Relaxed structures: I4/mmm Ba4Sb2O(001) on Fd-3m Si(100)

5 cells of Ba4Sb2O(001) on 9 of Si(100), with [120] along [011]; the film is strained by −1.9% and −1.9% in the plane and +1.4% along its normal. The learned potential PET-MAD placed the film on the substrate, for up to three pairs of terminations. DFT then relaxed up to 6 Å on each side of the interface, with the rest of the substrate held and the rest of the film rigid, and the same atoms of each slab alone.

The interface (60 Ba, 18 H, 15 O, 30 Sb and 153 Si atoms), relaxed in r2SCAN+rVV10:
276
Lattice="11.5209 0 0 0 11.5209 0 0 0 64" pbc="T T F"
H 1.923 1.66 7.09
H 5.763 1.66 7.09
H 9.603 1.66 7.09
H 1.923 5.5 7.09
H 5.763 5.5 7.09
H 9.603 5.5 7.09
H 1.923 9.34 7.09
H 5.763 9.34 7.09
H 9.603 9.34 7.09
H 1.915 3.691 8.24
H 5.755 3.691 8.24
H 9.595 3.691 8.24
H 1.915 7.531 8.24
H 5.755 7.531 8.24
H 9.595 7.531 8.24
H 1.915 11.371 8.24
H 5.755 11.371 8.24
H 9.595 11.371 8.24
Si 1.92 2.223 8.464
Si 5.76 2.223 8.464
Si 9.6 2.223 8.464
Si 1.92 6.063 8.464
Si 5.76 6.063 8.464
Si 9.6 6.063 8.464
Si 1.92 9.904 8.464
Si 5.76 9.904 8.464
Si 9.6 9.904 8.464
Si 3.839 1.896 9.755
Si 7.679 1.896 9.755
Si 11.52 1.896 9.755
Si 3.839 5.736 9.755
Si 7.679 5.736 9.755
Si 11.52 5.736 9.755
Si 3.839 9.576 9.755
Si 7.679 9.576 9.755
Si 11.52 9.576 9.755
Si 0 3.818 11.112
Si 3.841 3.818 11.112
Si 7.681 3.818 11.112
Si 0 7.658 11.112
Si 3.841 7.658 11.112
Si 7.681 7.658 11.112
Si 0 11.498 11.112
Si 3.841 11.498 11.112
Si 7.681 11.498 11.112
Si 1.92 0.002 12.468
Si 5.76 0.002 12.468
Si 9.6 0.002 12.468
Si 1.92 3.842 12.468
Si 5.76 3.842 12.468
Si 9.6 3.842 12.468
Si 1.92 7.683 12.468
Si 5.76 7.683 12.468
Si 9.6 7.683 12.468
Si 1.92 1.92 13.822
Si 5.76 1.92 13.822
Si 9.601 1.92 13.822
Si 1.92 5.76 13.822
Si 5.76 5.76 13.822
Si 9.601 5.76 13.822
Si 1.92 9.601 13.822
Si 5.76 9.601 13.822
Si 9.601 9.601 13.822
Si 0 1.92 15.18
Si 3.84 1.92 15.18
Si 7.681 1.92 15.18
Si 0 5.76 15.18
Si 3.84 5.76 15.18
Si 7.681 5.76 15.18
Si 0 9.601 15.18
Si 3.84 9.601 15.18
Si 7.681 9.601 15.18
Si 0 0 16.538
Si 3.84 0 16.538
Si 7.681 0 16.538
Si 0 3.84 16.538
Si 3.84 3.84 16.538
Si 7.681 3.84 16.538
Si 0 7.681 16.538
Si 3.84 7.681 16.538
Si 7.681 7.681 16.538
Si 1.92 0 17.896
Si 5.76 0 17.896
Si 9.601 0 17.896
Si 1.92 3.84 17.896
Si 5.76 3.84 17.896
Si 9.601 3.84 17.896
Si 1.92 7.681 17.896
Si 5.76 7.681 17.896
Si 9.601 7.681 17.896
Si 1.92 1.92 19.253
Si 5.76 1.92 19.253
Si 9.601 1.92 19.253
Si 1.92 5.76 19.253
Si 5.76 5.76 19.253
Si 9.601 5.76 19.253
Si 1.92 9.601 19.253
Si 5.76 9.601 19.253
Si 9.601 9.601 19.253
Si 0 1.92 20.611
Si 3.84 1.92 20.611
Si 7.681 1.92 20.611
Si 0 5.76 20.611
Si 3.84 5.76 20.611
Si 7.681 5.76 20.611
Si 0 9.601 20.611
Si 3.84 9.601 20.611
Si 7.681 9.601 20.611
Si 0 0 21.969
Si 3.84 0 21.969
Si 7.681 0 21.969
Si 0 3.84 21.969
Si 3.84 3.84 21.969
Si 7.681 3.84 21.969
Si 0 7.681 21.969
Si 3.84 7.681 21.969
Si 7.681 7.681 21.969
Si 1.92 0 23.327
Si 5.76 0 23.327
Si 9.601 0 23.327
Si 1.92 3.84 23.327
Si 5.76 3.84 23.327
Si 9.601 3.84 23.327
Si 1.92 7.681 23.327
Si 5.76 7.681 23.327
Si 9.601 7.681 23.327
Si 1.92 1.92 24.684
Si 5.76 1.92 24.684
Si 9.601 1.92 24.684
Si 1.92 5.76 24.684
Si 5.76 5.76 24.684
Si 9.601 5.76 24.684
Si 1.92 9.601 24.684
Si 5.76 9.601 24.684
Si 9.601 9.601 24.684
Si 11.518 1.842 26.01
Si 7.684 1.992 26.011
Si 7.662 5.695 26.006
Si 0.004 5.809 26.022
Si 7.676 9.551 26.027
Si 0.02 9.657 26.002
Si 3.841 1.928 26.109
Si 3.841 5.728 26.117
Si 3.843 9.635 26.119
Si 0.007 3.802 27.243
Si 7.676 0.035 27.253
Si 7.662 7.575 27.366
Si 0.012 7.781 27.363
Si 7.668 3.855 27.468
Si 3.843 7.68 27.462
Si 0.024 11.494 27.461
Si 3.794 0.053 27.568
Si 3.891 3.796 27.574
Si 9.693 3.867 28.672
Si 9.597 7.684 28.695
Si 9.524 11.492 28.671
Si 5.863 0.128 28.776
Si 1.818 3.722 28.767
Si 5.755 7.482 28.833
Si 1.927 7.88 28.825
Si 1.824 0.056 29.024
Si 5.869 3.769 29.03
Si 0.919 5.806 29.182
Si 6.74 9.558 29.201
Si 10.283 5.842 29.925
Si 8.912 9.53 29.927
Si 9.662 1.915 29.959
Si 7.023 1.763 30.104
Si 0.707 2.062 30.108
Si 6.26 5.704 30.343
Si 1.437 9.649 30.346
Ba 3.865 1.919 31.419
Ba 8.533 4.202 32.097
Ba 1.48 6.682 32.136
Ba 10.68 11.11 32.119
Ba 6.294 8.643 32.221
Sb 7.107 0.85 32.701
Sb 0.629 2.956 32.695
Sb 4.933 5.341 32.682
Sb 2.788 9.978 32.669
Sb 9.66 7.627 32.957
Ba 1.604 0.724 35.317
Ba 9.629 1.887 35.299
Ba 6.145 3.058 35.329
Ba 2.753 4.163 35.313
Ba 3.87 7.646 35.328
Ba 4.994 11.143 35.28
Ba 10.818 5.309 35.366
Ba 7.356 6.479 35.405
Ba 0.409 8.811 35.418
O 6.167 8.825 35.421
Ba 8.471 9.973 35.375
O 8.485 4.165 35.622
O 1.583 6.47 35.608
O 10.792 11.131 35.608
O 3.874 1.894 35.819
Sb 7.337 0.732 37.828
Sb 0.424 3.036 37.828
Sb 5.032 5.34 37.828
Sb 9.641 7.644 37.828
Sb 2.728 9.948 37.828
Ba 3.878 1.884 38.442
Ba 8.487 4.188 38.442
Ba 1.574 6.492 38.442
Ba 6.183 8.796 38.442
Ba 10.791 11.1 38.442
Ba 7.333 0.733 41.347
Ba 0.421 3.037 41.347
Ba 5.029 5.341 41.347
Ba 9.637 7.645 41.347
Ba 2.725 9.949 41.347
Sb 3.879 1.885 41.963
Sb 8.488 4.189 41.963
Sb 1.575 6.494 41.963
Sb 6.183 8.798 41.963
Sb 10.792 11.102 41.963
Ba 1.575 0.732 44.514
O 7.336 0.733 44.511
Ba 9.64 1.883 44.514
O 0.423 3.037 44.511
Ba 6.183 3.037 44.514
Ba 2.728 4.188 44.514
O 5.032 5.341 44.511
Ba 10.791 5.341 44.514
Ba 7.336 6.492 44.514
Ba 3.879 7.645 44.514
O 9.64 7.646 44.511
Ba 0.424 8.796 44.514
O 2.727 9.95 44.511
Ba 8.487 9.949 44.514
Ba 5.032 11.1 44.514
Sb 3.88 1.884 47.066
Sb 8.489 4.188 47.066
Sb 1.576 6.492 47.066
Sb 6.185 8.796 47.066
Sb 10.793 11.1 47.066
Ba 7.335 0.732 47.68
Ba 0.422 3.036 47.68
Ba 5.03 5.34 47.68
Ba 9.639 7.644 47.68
Ba 2.726 9.948 47.68
Ba 3.877 1.885 50.586
Ba 8.485 4.189 50.586
Ba 1.573 6.493 50.586
Ba 6.181 8.797 50.586
Ba 10.789 11.101 50.586
Sb 7.335 0.733 51.201
Sb 0.423 3.037 51.201
Sb 5.031 5.341 51.201
Sb 9.64 7.646 51.201
Sb 2.727 9.95 51.201
Ba 1.575 0.73 53.88
Ba 9.64 1.885 53.877
Ba 6.183 3.034 53.88
Ba 2.728 4.189 53.877
Ba 10.791 5.338 53.88
Ba 7.336 6.494 53.877
Ba 3.879 7.642 53.88
Ba 0.423 8.798 53.877
Ba 8.487 9.946 53.88
Ba 5.032 11.102 53.877
O 3.88 1.886 54.273
O 8.489 4.19 54.273
O 1.576 6.494 54.273
O 6.184 8.798 54.273
O 10.793 11.102 54.273
Sb 7.336 0.73 56.334
Sb 0.423 3.034 56.334
Sb 5.032 5.338 56.334
Sb 9.64 7.643 56.334
Sb 2.728 9.947 56.334
Ba 3.876 1.883 56.922
Ba 8.484 4.187 56.922
Ba 1.572 6.492 56.922
Ba 6.18 8.796 56.922
Ba 10.788 11.1 56.922

The strained slab of I4/mmm Ba4Sb2O(001) alone (60 Ba, 15 O and 30 Sb atoms), relaxed in r2SCAN+rVV10:
105
Lattice="11.5209 0 0 0 11.5209 0 0 0 38.4" pbc="T T F"
Ba 4.145 1.31 6.805
Ba 8.753 3.614 6.805
Ba 1.841 5.918 6.805
Ba 6.449 8.223 6.805
Ba 11.057 10.527 6.805
Sb 7.601 0.158 7.359
Sb 0.689 2.462 7.359
Sb 5.297 4.766 7.359
Sb 9.906 7.07 7.359
Sb 2.993 9.374 7.359
O 4.145 1.311 9.434
O 8.753 3.615 9.434
O 1.841 5.919 9.434
O 6.449 8.223 9.434
O 11.057 10.527 9.434
Ba 1.841 0.157 9.819
Ba 9.906 1.31 9.82
Ba 6.449 2.462 9.819
Ba 2.993 3.615 9.82
Ba 11.058 4.766 9.819
Ba 7.601 5.919 9.82
Ba 4.145 7.07 9.819
Ba 0.689 8.223 9.82
Ba 8.754 9.374 9.819
Ba 5.297 10.527 9.82
Sb 7.601 0.159 12.509
Sb 0.688 2.464 12.509
Sb 5.297 4.768 12.509
Sb 9.905 7.072 12.509
Sb 2.993 9.376 12.509
Ba 4.143 1.312 13.123
Ba 8.751 3.616 13.123
Ba 1.838 5.92 13.123
Ba 6.447 8.224 13.123
Ba 11.055 10.528 13.123
Ba 7.597 0.161 16.029
Ba 0.685 2.465 16.029
Ba 5.293 4.769 16.029
Ba 9.902 7.073 16.029
Ba 2.989 9.377 16.029
Sb 4.143 1.313 16.644
Sb 8.752 3.617 16.644
Sb 1.839 5.921 16.644
Sb 6.447 8.226 16.644
Sb 11.056 10.53 16.644
Ba 1.839 0.16 19.195
O 7.6 0.161 19.193
Ba 9.905 1.311 19.195
O 0.687 2.465 19.193
Ba 6.447 2.465 19.195
Ba 2.992 3.616 19.195
O 5.296 4.769 19.193
Ba 11.056 4.769 19.195
Ba 7.6 5.92 19.195
Ba 4.143 7.073 19.195
O 9.904 7.074 19.193
Ba 0.688 8.224 19.195
O 2.992 9.378 19.193
Ba 8.752 9.377 19.195
Ba 5.296 10.528 19.195
Sb 4.145 1.312 21.747
Sb 8.753 3.616 21.747
Sb 1.841 5.92 21.747
Sb 6.449 8.224 21.747
Sb 11.057 10.528 21.747
Ba 7.599 0.159 22.361
Ba 0.686 2.464 22.361
Ba 5.295 4.768 22.361
Ba 9.903 7.072 22.361
Ba 2.991 9.376 22.361
Ba 4.141 1.313 25.267
Ba 8.749 3.617 25.267
Ba 1.837 5.921 25.267
Ba 6.445 8.225 25.267
Ba 11.054 10.529 25.267
Sb 7.6 0.161 25.882
Sb 0.687 2.465 25.882
Sb 5.295 4.769 25.882
Sb 9.904 7.074 25.882
Sb 2.991 9.378 25.882
Ba 1.839 0.157 28.561
Ba 9.904 1.313 28.558
Ba 6.447 2.462 28.561
Ba 2.992 3.617 28.558
Ba 11.056 4.766 28.561
Ba 7.6 5.921 28.558
Ba 4.143 7.07 28.561
Ba 0.688 8.226 28.558
Ba 8.752 9.374 28.561
Ba 5.296 10.53 28.558
O 4.145 1.314 28.954
O 8.753 3.618 28.954
O 1.84 5.922 28.954
O 6.449 8.226 28.954
O 11.057 10.53 28.954
Sb 7.6 0.158 31.016
Sb 0.688 2.462 31.016
Sb 5.296 4.766 31.016
Sb 9.904 7.071 31.016
Sb 2.992 9.375 31.016
Ba 4.14 1.311 31.603
Ba 8.748 3.615 31.603
Ba 1.836 5.919 31.603
Ba 6.444 8.224 31.603
Ba 11.053 10.528 31.603
